Relaxed structures from a DFT study of a Si vacancy near the interface of Si3N4 on Si(001)

They can include metastable forms and reference structures, such as a clean host or a free molecule. Learned potentials proposed many of the starting structures, and made any amorphous part.

A periodic cell (H18N72Si162, charge -2), relaxed in r2SCAN:
252
Lattice="11.5491 0 0 0 11.5491 0 0.5542 0.4135 28.1478" pbc="T T T"
Si 6.589 8.96 0.015
N 6.627 10.652 0.103
N 11.426 4.673 0.252
N 4.24 0.24 0.472
Si 9.764 0.436 0.773
N 3.816 3.484 0.872
H 0.508 5.167 0.895
Si 9.855 4.446 1.021
Si 9.74 8.451 0.966
Si 2.601 0.246 1.129
Si 5.517 3.79 1.294
Si 2.809 7.981 1.363
Si 5.703 11.465 1.363
Si 5.195 7.913 1.51
Si 2.7 2.458 2.023
Si 10.009 2.356 2.237
Si 9.793 6.385 2.338
Si 2.158 5.968 2.42
Si 5.824 5.882 2.476
Si 9.664 10.223 2.459
Si 6.122 1.952 2.595
Si 2.212 9.942 2.565
Si 5.752 9.746 2.898
Si 0.499 2.439 3.488
Si 7.861 6.115 3.712
Si 0.214 6.286 3.715
Si 0.145 10.064 3.746
Si 8.129 2.191 3.756
Si 4.163 2.131 3.881
Si 3.96 5.987 3.921
Si 7.852 9.928 3.934
Si 3.883 9.894 4.2
Si 0.287 0.488 5.034
Si 0.242 4.262 5.011
Si 7.962 4.16 5.082
Si 7.946 0.336 5.234
Si 4.083 4.07 5.239
Si 7.865 7.958 5.208
Si 0.153 8.121 5.154
Si 3.987 7.873 5.341
Si 4.004 0.33 5.378
Si 9.887 4.168 6.449
Si 9.916 0.332 6.52
Si 2.095 4.139 6.508
Si 6.043 4.136 6.523
Si 9.809 8.001 6.548
Si 2.045 0.331 6.626
Si 6.011 0.328 6.62
Si 2.031 7.973 6.599
Si 5.964 7.971 6.603
Si 2.062 2.265 7.948
Si 9.845 2.27 7.877
Si 2.08 6.033 7.922
Si 5.992 6.035 7.931
Si 9.847 6.053 7.892
Si 2.085 9.896 7.943
Si 5.987 9.901 7.945
Si 9.84 9.921 7.915
Si 5.999 2.258 7.954
Si 4.026 2.242 9.27
Si 7.937 2.246 9.287
Si 11.712 2.24 9.323
Si 0.188 6.016 9.308
Si 4.029 6.04 9.261
Si 7.917 6.038 9.278
Si 0.188 9.845 9.33
Si 4.035 9.872 9.283
Si 7.908 9.884 9.308
Si 4.03 0.273 10.585
Si 7.908 0.291 10.605
Si 11.728 0.264 10.617
Si 4.014 4.15 10.663
Si 11.733 4.143 10.724
Si 7.9 4.154 10.694
Si 4.03 7.929 10.674
Si 7.894 7.923 10.691
Si 11.746 7.9 10.719
Si 5.96 0.296 11.921
Si 9.814 0.196 11.969
Si 2.116 0.269 11.953
Si 5.93 4.147 12.028
Si 2.126 4.14 12.086
Si 9.813 4.134 12.079
Si 2.133 7.892 12.104
Si 5.939 7.898 12.07
Si 9.809 7.853 12.082
Si 9.817 2.125 13.275
Si 5.889 2.191 13.317
Si 9.806 9.812 13.349
Si 2.084 9.907 13.324
Si 5.987 9.927 13.269
Si 2.151 2.161 13.355
Si 5.896 5.972 13.543
Si 2.15 5.984 13.593
Si 9.81 5.978 13.58
Si 7.859 2.066 14.537
Si 11.736 2.062 14.607
Si 4.056 10.044 14.576
Si 7.869 9.771 14.675
Si 11.718 9.808 14.715
Si 4.029 2.229 14.799
Si 7.818 5.882 14.917
Si 11.77 5.956 14.983
Si 4.037 5.959 15.108
Si 7.855 11.75 15.919
Si 4.128 8.239 15.986
Si 11.646 11.748 16.028
Si 4.011 0.3 16.125
Si 7.865 3.777 16.098
Si 11.721 3.82 16.119
Si 7.771 7.894 16.155
Si 11.849 7.998 16.251
Si 3.997 3.829 16.588
H 9.614 9.789 17.164
Si 9.682 0.68 17.302
Si 9.796 3.169 17.299
Si 9.746 8.299 17.319
Si 2.372 8.667 17.425
Si 6.028 11.716 17.379
Si 1.994 11.782 17.416
Si 5.904 8.535 17.494
Si 6.165 3.242 17.669
Si 1.81 3.313 17.757
N 6.075 10.15 18.181
N 2.111 10.237 18.274
N 6.27 1.559 18.446
N 1.631 1.634 18.493
N 2.792 7.42 18.579
N 5.651 7.395 18.787
N 9.805 3.994 18.894
H 6.42 6.745 18.922
H 11.604 7.157 18.902
H 6.794 10.12 18.915
N 6.644 4.334 18.985
N 1.348 4.51 18.977
Si 9.925 11.111 19.416
N 4.026 5.079 19.476
Si 4.192 6.81 19.476
N 11.133 9.847 19.452
Si 1.367 7.303 19.561
Si 9.822 8.665 19.638
Si 8.222 4.04 19.696
Si 11.333 4.235 19.788
Si 1.244 10.116 19.812
Si 0.781 1.344 20.061
N 8.755 10.028 20.144
N 10.67 0.835 20.226
Si 6.401 1.657 20.213
Si 5.368 4.289 20.25
Si 2.488 4.865 20.317
H 10.046 1.609 20.429
N 7.818 2.573 20.607
N 1.639 8.701 20.576
N 5.093 2.676 20.699
N 0.494 2.898 20.666
N 1.742 6.3 20.837
H 4.009 10.255 20.824
N 1.586 11.508 20.81
N 9.279 7.695 20.992
H 6.114 8.602 21.033
N 8.376 4.995 21.121
N 10.936 5.033 21.302
N 4.165 7.113 21.26
N 5.964 0.51 21.475
Si 2.584 7.674 21.561
Si 8.337 9.143 21.614
H 6.515 5.72 21.746
Si 9.567 6.097 21.742
N 6.612 9.169 21.717
N 5.761 5.047 21.752
N 3.978 10.336 21.842
N 3.081 4.335 21.871
Si 8.28 3.524 22.01
Si 4.877 1.755 22.149
Si 11.231 3.447 22.058
Si 2.655 11.413 22.23
Si 5.682 10.513 22.279
N 3.164 1.521 22.375
N 9.774 2.716 22.368
Si 4.285 5.642 22.384
H 11.551 8.602 22.501
H 11.009 11.432 22.721
Si 2.48 3.052 22.876
N 11.268 7.812 23.071
N 2.382 7.954 23.145
N 0.789 2.997 23.227
N 8.947 9.43 23.24
N 9.18 6.334 23.474
N 7.965 3.685 23.712
N 10.877 11.399 23.731
N 8.216 0.832 23.767
N 5.486 2.013 23.772
N 2.091 10.719 23.763
Si 9.084 2.306 23.877
Si 9.786 7.971 23.877
Si 1.081 7.318 23.979
N 6.019 10.758 23.987
N 4.191 5.819 24.107
Si 9.222 10.985 24.139
N 1.312 5.682 24.184
Si 2.676 9.144 24.314
Si 6.597 0.808 24.397
N 3.055 3.43 24.413
H 4.395 7.756 24.423
Si 8.267 5.196 24.547
H 0.539 5.186 24.622
N 4.321 8.753 24.63
Si 0.767 11.407 24.699
Si 11.919 2.636 24.833
Si 2.777 5.107 24.878
Si 4.456 2.665 25.041
N 6.908 6.059 25.04
N 10.222 2.356 25.077
N 1.407 8.36 25.334
Si 5.607 9.637 25.274
N 1.275 1.351 25.384
Si 5.311 5.553 25.476
N 10.117 8.316 25.574
N 8.852 10.779 25.815
N 11.844 3.936 25.936
N 9.038 4.717 26.05
N 6.642 0.941 26.132
N 3.965 1.368 26.052
N 5.005 3.925 26.078
N 11.885 10.641 26.116
N 7.058 8.777 26.232
Si 10.213 3.546 26.297
Si 11.679 8.965 26.283
Si 8.841 9.17 26.345
Si 6.723 7.022 26.533
N 2.701 5.279 26.601
N 4.9 10.387 26.599
Si 2.379 1.493 26.695
N 5.147 6.604 26.783
Si 5.123 0.482 26.929
Si 8.075 11.897 26.989
H 4.164 9.866 27.057
Si 1.351 4.366 27.174
Si 3.823 4.108 27.381
N 2.4 3.009 27.489
H 10.231 3.187 27.705
Si 8.509 5.035 27.706
N 7.873 6.594 27.713
N 9.123 1.289 27.829
Si 12.042 11.028 27.799
H 7.364 3.046 27.907
N 2.082 11.821 27.913
H 8.511 7.302 28.049
N 11.632 9.217 28.034
N 7.2 4.024 28.135
H 2.977 8.518 28.078
N 8.877 9.021 28.057

A periodic cell (H18N72Si162, charge -2), relaxed in r2SCAN:
252
Lattice="11.5491 0 0 0 11.5491 0 0.5542 0.4135 28.1478" pbc="T T T"
N 1.464 2.419 0.004
H 7.36 2.544 0.051
N 7.009 3.506 0.058
Si 6.564 8.939 0.07
N 6.58 10.627 0.12
N 11.497 4.87 0.246
N 4.178 0.146 0.566
N 4.178 4.043 0.587
Si 9.752 0.435 0.791
H 0.483 5.547 0.784
Si 9.943 4.56 1.021
Si 9.716 8.429 0.979
Si 5.717 3.825 1.183
Si 2.542 11.492 1.19
Si 2.829 7.767 1.393
Si 5.669 11.421 1.413
Si 5.222 7.834 1.575
Si 1.95 2.111 1.794
Si 9.85 2.388 2.206
Si 2.216 5.717 2.418
Si 9.823 6.412 2.406
Si 5.965 1.951 2.543
Si 5.943 5.823 2.535
Si 9.644 10.202 2.466
Si 2.19 9.691 2.608
Si 5.74 9.695 2.931
Si 0.239 2.296 3.524
Si 3.87 2.138 3.618
Si 7.971 2.193 3.721
Si 0.275 6.213 3.717
Si 7.91 6.124 3.788
Si 0.114 9.951 3.757
Si 4.011 5.92 3.912
Si 7.841 9.897 3.952
Si 3.862 9.831 4.223
Si 0.202 0.377 5.047
Si 0.2 4.187 4.998
Si 7.926 4.129 5.094
Si 7.887 0.331 5.208
Si 3.919 0.364 5.246
Si 4.018 3.969 5.162
Si 0.147 8.031 5.176
Si 3.982 7.808 5.344
Si 7.875 7.953 5.259
Si 5.923 0.314 6.549
Si 9.845 0.28 6.52
Si 2.064 4.088 6.479
Si 5.978 4.073 6.48
Si 9.855 4.111 6.45
Si 2.014 0.299 6.586
Si 2.028 7.928 6.605
Si 5.947 7.929 6.611
Si 9.811 7.955 6.581
Si 2.033 2.223 7.926
Si 5.963 2.214 7.928
Si 9.82 2.221 7.875
Si 2.05 5.98 7.908
Si 5.948 5.975 7.907
Si 9.818 5.997 7.896
Si 2.067 9.871 7.922
Si 5.938 9.889 7.907
Si 9.812 9.884 7.924
Si 3.998 6.002 9.249
Si 3.997 2.209 9.252
Si 7.902 2.205 9.267
Si 11.691 2.205 9.313
Si 7.876 5.987 9.261
Si 11.713 5.977 9.302
Si 11.722 9.826 9.319
Si 4.008 9.851 9.27
Si 7.862 9.856 9.283
Si 4.009 0.248 10.575
Si 11.714 0.238 10.612
Si 7.883 0.258 10.59
Si 3.991 4.116 10.651
Si 7.873 4.113 10.681
Si 11.713 4.108 10.716
Si 4.003 7.902 10.654
Si 7.854 7.889 10.664
Si 11.723 7.874 10.701
Si 2.101 0.25 11.947
Si 5.94 0.274 11.91
Si 5.907 4.119 12.018
Si 9.792 11.721 11.953
Si 2.107 4.114 12.077
Si 9.79 4.105 12.065
Si 9.779 7.832 12.055
Si 2.111 7.873 12.089
Si 5.912 7.875 12.056
Si 2.139 2.141 13.349
Si 9.799 2.099 13.263
Si 5.874 2.168 13.31
Si 9.785 9.791 13.331
Si 2.068 9.889 13.312
Si 5.967 9.906 13.256
Si 5.877 5.95 13.53
Si 2.134 5.966 13.578
Si 9.789 5.958 13.559
Si 7.846 2.05 14.53
Si 11.721 2.047 14.594
Si 4.039 10.035 14.565
Si 7.852 9.761 14.662
Si 11.7 9.796 14.697
Si 4.018 2.213 14.792
Si 7.802 5.868 14.903
Si 11.752 5.944 14.965
Si 4.021 5.946 15.096
Si 7.843 11.737 15.917
Si 4.114 8.231 15.972
Si 11.637 11.736 16.016
Si 4.005 0.29 16.123
Si 7.86 3.764 16.088
Si 11.711 3.809 16.103
Si 7.76 7.884 16.138
Si 11.835 7.99 16.232
Si 3.99 3.816 16.578
H 9.607 9.792 17.136
Si 9.678 0.679 17.287
Si 9.793 3.16 17.291
Si 9.736 8.302 17.299
Si 2.355 8.665 17.406
Si 6.022 11.706 17.386
Si 1.986 11.778 17.407
Si 5.895 8.527 17.473
Si 6.165 3.225 17.661
Si 1.801 3.304 17.743
N 6.068 10.136 18.179
N 2.11 10.234 18.266
N 6.271 1.549 18.46
N 1.623 1.629 18.49
N 2.767 7.416 18.56
N 5.638 7.375 18.754
N 9.808 3.974 18.894
H 6.387 6.694 18.853
H 11.585 7.169 18.904
H 6.799 10.101 18.901
N 6.646 4.323 18.974
N 1.332 4.5 18.964
Si 4.172 6.811 19.439
N 11.135 9.868 19.435
Si 9.929 11.134 19.404
N 4.016 5.076 19.461
Si 1.353 7.311 19.556
Si 9.826 8.689 19.611
Si 8.225 4.037 19.693
Si 11.333 4.215 19.793
Si 1.246 10.126 19.804
Si 0.79 1.346 20.069
N 8.754 10.05 20.122
N 10.676 0.848 20.226
Si 6.411 1.664 20.229
Si 5.367 4.284 20.228
Si 2.469 4.863 20.294
H 10.056 1.62 20.449
N 7.828 2.584 20.623
N 1.631 8.709 20.569
N 5.104 2.682 20.721
N 0.52 2.897 20.693
N 1.736 6.305 20.828
N 1.597 11.509 20.814
H 4.014 10.247 20.861
N 9.304 7.723 20.971
H 6.139 8.64 21.017
N 8.393 5.01 21.105
N 4.147 7.135 21.215
N 10.954 5.032 21.297
N 5.986 0.525 21.499
Si 2.57 7.69 21.556
Si 8.359 9.178 21.602
N 5.763 5.076 21.712
H 6.502 5.766 21.676
Si 9.595 6.118 21.696
N 6.631 9.186 21.722
N 3.074 4.341 21.843
N 3.992 10.353 21.878
Si 8.314 3.545 22.014
Si 11.264 3.455 22.089
Si 4.886 1.758 22.177
Si 2.658 11.428 22.246
Si 4.261 5.663 22.281
Si 5.706 10.532 22.296
N 3.17 1.534 22.374
N 9.798 2.725 22.383
H 11.626 8.692 22.547
H 11.011 11.555 22.781
Si 2.507 3.065 22.877
N 11.318 7.886 23.078
N 2.401 7.985 23.149
N 8.98 9.488 23.221
N 0.826 3.014 23.27
N 9.262 6.387 23.41
N 8.015 3.763 23.72
N 5.451 1.987 23.822
Si 9.818 8.029 23.843
N 2.088 10.759 23.794
N 10.888 11.48 23.789
N 8.238 0.904 23.854
Si 9.128 2.372 23.92
N 4.181 5.872 23.984
Si 1.106 7.343 23.994
N 6.067 10.775 23.996
Si 9.231 11.03 24.175
N 1.334 5.71 24.26
H 4.429 7.841 24.297
Si 2.669 9.179 24.333
Si 6.601 0.837 24.446
N 3.092 3.452 24.409
Si 8.394 5.29 24.496
N 4.313 8.779 24.67
H 0.6 5.258 24.804
Si 0.783 11.459 24.766
Si 12.021 2.682 24.91
Si 2.817 5.096 24.884
N 7.028 6.233 24.899
N 10.303 2.497 25.082
Si 4.487 2.742 25.111
Si 5.478 5.566 25.077
Si 5.577 9.71 25.287
N 1.41 8.384 25.352
N 1.317 1.377 25.52
N 10.084 8.328 25.56
N 5.267 4.066 25.835
N 8.798 10.77 25.832
N 9.197 4.896 25.989
N 12.019 3.92 26.094
N 11.823 10.645 26.126
N 6.599 0.965 26.18
N 3.933 1.645 26.312
Si 10.329 3.68 26.296
N 6.98 8.789 26.269
Si 11.648 8.967 26.276
Si 8.803 9.163 26.358
Si 6.742 7.027 26.454
N 4.776 10.525 26.514
N 2.849 5.106 26.623
N 5.164 6.475 26.567
Si 5.067 0.574 27.007
Si 2.321 1.531 26.951
H 4.063 9.995 27
Si 8.027 11.892 27.019
Si 4.494 4.985 27.213
Si 1.519 4.326 27.406
H 10.117 3.227 27.661
Si 8.664 5.09 27.672
N 7.8 6.55 27.671
N 9.107 1.256 27.843
Si 12.022 10.98 27.813
N 2.118 11.619 27.894
N 11.597 9.187 28.029
H 8.333 7.29 28.111
H 3.02 8.366 28.103
N 8.841 8.973 28.068

A periodic cell (H18N72Si162, charge -1, net moment 1 μB), relaxed in r2SCAN:
252
Lattice="11.5491 0 0 0 11.5491 0 0.5542 0.4135 28.1478" pbc="T T T"
N 1.479 2.393 0.025
H 7.319 2.563 0.031
Si 6.578 8.948 0.041
N 6.99 3.532 0.056
N 6.595 10.634 0.117
N 0.025 4.815 0.36
H 0.324 5.778 0.462
N 4.188 0.143 0.566
N 4.147 4.096 0.626
Si 9.764 0.431 0.782
Si 9.958 4.542 1.044
Si 9.722 8.441 0.966
Si 5.703 3.846 1.19
Si 2.561 11.451 1.175
Si 2.886 7.855 1.321
Si 5.685 11.426 1.407
Si 5.258 7.853 1.564
Si 1.938 2.04 1.797
Si 9.849 2.375 2.206
Si 9.798 6.416 2.392
Si 5.97 1.959 2.528
Si 5.96 5.838 2.526
Si 2.232 5.976 2.529
Si 9.648 10.203 2.461
Si 2.196 9.694 2.623
Si 5.754 9.706 2.931
Si 0.229 2.278 3.525
Si 3.877 2.134 3.599
Si 7.97 2.195 3.718
Si 0.205 6.187 3.733
Si 7.91 6.13 3.799
Si 0.112 9.942 3.751
Si 4.076 5.92 3.95
Si 7.851 9.897 3.954
Si 3.879 9.828 4.223
Si 0.202 4.16 5.006
Si 0.208 0.364 5.051
Si 7.926 4.128 5.093
Si 7.891 0.334 5.205
Si 3.917 0.364 5.241
Si 4.016 3.951 5.163
Si 0.163 8.03 5.179
Si 7.882 7.958 5.266
Si 3.994 7.821 5.368
Si 5.927 0.317 6.543
Si 9.847 0.28 6.519
Si 2.068 4.086 6.485
Si 5.981 4.068 6.482
Si 9.851 4.107 6.454
Si 2.019 0.296 6.588
Si 2.035 7.923 6.616
Si 5.962 7.929 6.626
Si 9.82 7.946 6.583
Si 2.038 2.219 7.929
Si 5.966 2.211 7.929
Si 9.826 2.217 7.879
Si 2.055 5.975 7.916
Si 5.952 5.97 7.912
Si 9.824 5.992 7.902
Si 2.071 9.87 7.927
Si 5.941 9.894 7.908
Si 9.824 9.882 7.921
Si 4.002 2.208 9.255
Si 7.906 2.203 9.269
Si 11.697 2.204 9.317
Si 4.004 6 9.255
Si 7.881 5.982 9.265
Si 11.718 5.975 9.309
Si 11.727 9.826 9.324
Si 4.013 9.85 9.274
Si 7.871 9.854 9.279
Si 4.014 0.248 10.578
Si 11.72 0.238 10.616
Si 7.89 0.255 10.59
Si 3.996 4.114 10.656
Si 7.879 4.11 10.685
Si 11.72 4.106 10.722
Si 4.009 7.901 10.658
Si 7.86 7.888 10.663
Si 11.729 7.874 10.705
Si 5.946 0.272 11.911
Si 2.107 0.25 11.951
Si 5.913 4.118 12.021
Si 9.798 11.721 11.956
Si 2.113 4.114 12.082
Si 9.796 4.104 12.069
Si 9.784 7.831 12.058
Si 2.117 7.872 12.093
Si 5.919 7.874 12.058
Si 9.806 2.099 13.268
Si 5.882 2.166 13.312
Si 9.791 9.791 13.333
Si 2.074 9.889 13.316
Si 5.973 9.905 13.259
Si 2.146 2.141 13.353
Si 5.884 5.95 13.533
Si 2.14 5.966 13.582
Si 9.796 5.957 13.562
Si 7.853 2.05 14.534
Si 11.729 2.047 14.598
Si 4.046 10.035 14.569
Si 7.858 9.761 14.665
Si 11.706 9.796 14.7
Si 4.026 2.213 14.795
Si 7.809 5.868 14.906
Si 11.759 5.945 14.968
Si 4.028 5.947 15.099
Si 7.85 11.738 15.921
Si 4.122 8.231 15.975
Si 11.645 11.736 16.019
Si 4.013 0.291 16.126
Si 7.868 3.766 16.092
Si 11.72 3.811 16.106
Si 7.767 7.885 16.141
Si 11.842 7.99 16.235
Si 3.999 3.817 16.581
H 9.614 9.793 17.138
Si 9.686 0.681 17.289
Si 9.802 3.162 17.295
Si 9.743 8.303 17.301
Si 2.364 8.666 17.41
Si 6.03 11.708 17.391
Si 1.994 11.779 17.41
Si 5.903 8.529 17.477
Si 6.173 3.228 17.665
Si 1.81 3.306 17.747
N 6.077 10.137 18.182
N 2.119 10.235 18.269
N 1.631 1.632 18.493
N 6.278 1.552 18.464
N 2.776 7.418 18.565
N 5.648 7.377 18.758
N 9.818 3.975 18.899
H 6.398 6.698 18.859
H 11.593 7.17 18.908
H 6.808 10.102 18.903
N 6.656 4.325 18.979
N 1.342 4.501 18.969
Si 4.182 6.812 19.442
N 11.144 9.871 19.44
Si 9.939 11.138 19.406
N 4.025 5.077 19.469
Si 1.361 7.312 19.559
Si 9.836 8.691 19.612
Si 8.235 4.039 19.697
Si 11.343 4.217 19.797
Si 1.256 10.128 19.807
Si 0.799 1.349 20.072
N 8.763 10.053 20.122
N 10.685 0.851 20.231
Si 6.419 1.668 20.232
Si 5.378 4.288 20.234
Si 2.478 4.863 20.299
H 10.064 1.626 20.443
N 7.837 2.587 20.63
N 1.639 8.711 20.574
N 5.112 2.686 20.726
N 0.532 2.901 20.701
N 1.746 6.306 20.833
N 1.606 11.512 20.817
H 4.017 10.234 20.869
N 9.313 7.727 20.975
H 6.144 8.639 21.024
N 8.401 5.012 21.109
N 4.159 7.137 21.221
N 10.963 5.036 21.301
N 5.995 0.532 21.507
Si 2.581 7.69 21.556
Si 8.366 9.181 21.598
N 5.773 5.077 21.722
H 6.509 5.771 21.683
Si 9.602 6.119 21.696
N 6.638 9.189 21.725
N 3.083 4.346 21.855
N 4 10.355 21.884
Si 8.322 3.548 22.019
Si 11.274 3.46 22.094
Si 4.894 1.766 22.181
Si 2.667 11.433 22.245
Si 4.27 5.665 22.288
Si 5.715 10.537 22.293
N 3.179 1.537 22.385
N 9.808 2.732 22.392
H 11.637 8.679 22.522
H 11.02 11.571 22.777
Si 2.515 3.069 22.885
N 11.328 7.889 23.077
N 2.413 7.981 23.151
N 8.988 9.494 23.22
N 0.834 3.02 23.281
N 9.268 6.392 23.412
N 8.025 3.768 23.73
N 5.459 2 23.83
Si 9.826 8.033 23.833
N 2.095 10.761 23.796
N 10.895 11.491 23.785
N 8.247 0.912 23.857
Si 9.141 2.38 23.925
N 4.189 5.871 23.997
Si 1.114 7.344 23.991
N 6.076 10.782 23.995
Si 9.239 11.037 24.165
N 1.339 5.713 24.273
H 4.436 7.843 24.303
Si 2.677 9.181 24.326
Si 6.61 0.846 24.443
N 3.095 3.454 24.425
Si 8.406 5.295 24.5
N 4.321 8.783 24.676
H 0.599 5.263 24.81
Si 0.788 11.46 24.76
Si 12.033 2.686 24.919
Si 2.82 5.099 24.893
N 7.037 6.23 24.915
N 10.314 2.506 25.091
Si 4.494 2.748 25.119
Si 5.484 5.568 25.09
Si 5.587 9.716 25.28
N 1.421 8.384 25.353
N 1.323 1.374 25.528
N 10.095 8.327 25.555
N 8.81 10.776 25.827
N 5.263 4.072 25.864
N 9.213 4.906 25.999
N 12.035 3.913 26.122
N 11.823 10.645 26.121
N 6.611 0.972 26.18
N 3.944 1.643 26.318
Si 10.341 3.684 26.307
N 6.994 8.794 26.273
Si 11.654 8.967 26.262
Si 8.819 9.169 26.344
Si 6.755 7.029 26.462
N 4.799 10.524 26.521
N 2.846 5.117 26.642
N 5.173 6.485 26.582
Si 2.334 1.514 26.946
Si 5.084 0.575 27.003
H 4.041 10.018 26.959
Si 8.042 11.898 27.01
Si 4.491 5.004 27.229
Si 1.543 4.306 27.431
H 10.117 3.232 27.672
Si 8.672 5.098 27.676
N 7.812 6.562 27.686
N 9.119 1.261 27.841
Si 12.032 10.97 27.804
N 2.135 11.595 27.884
H 3.011 8.382 28.048
N 11.614 9.173 28.024
H 8.366 7.308 28.092
N 8.856 8.983 28.057
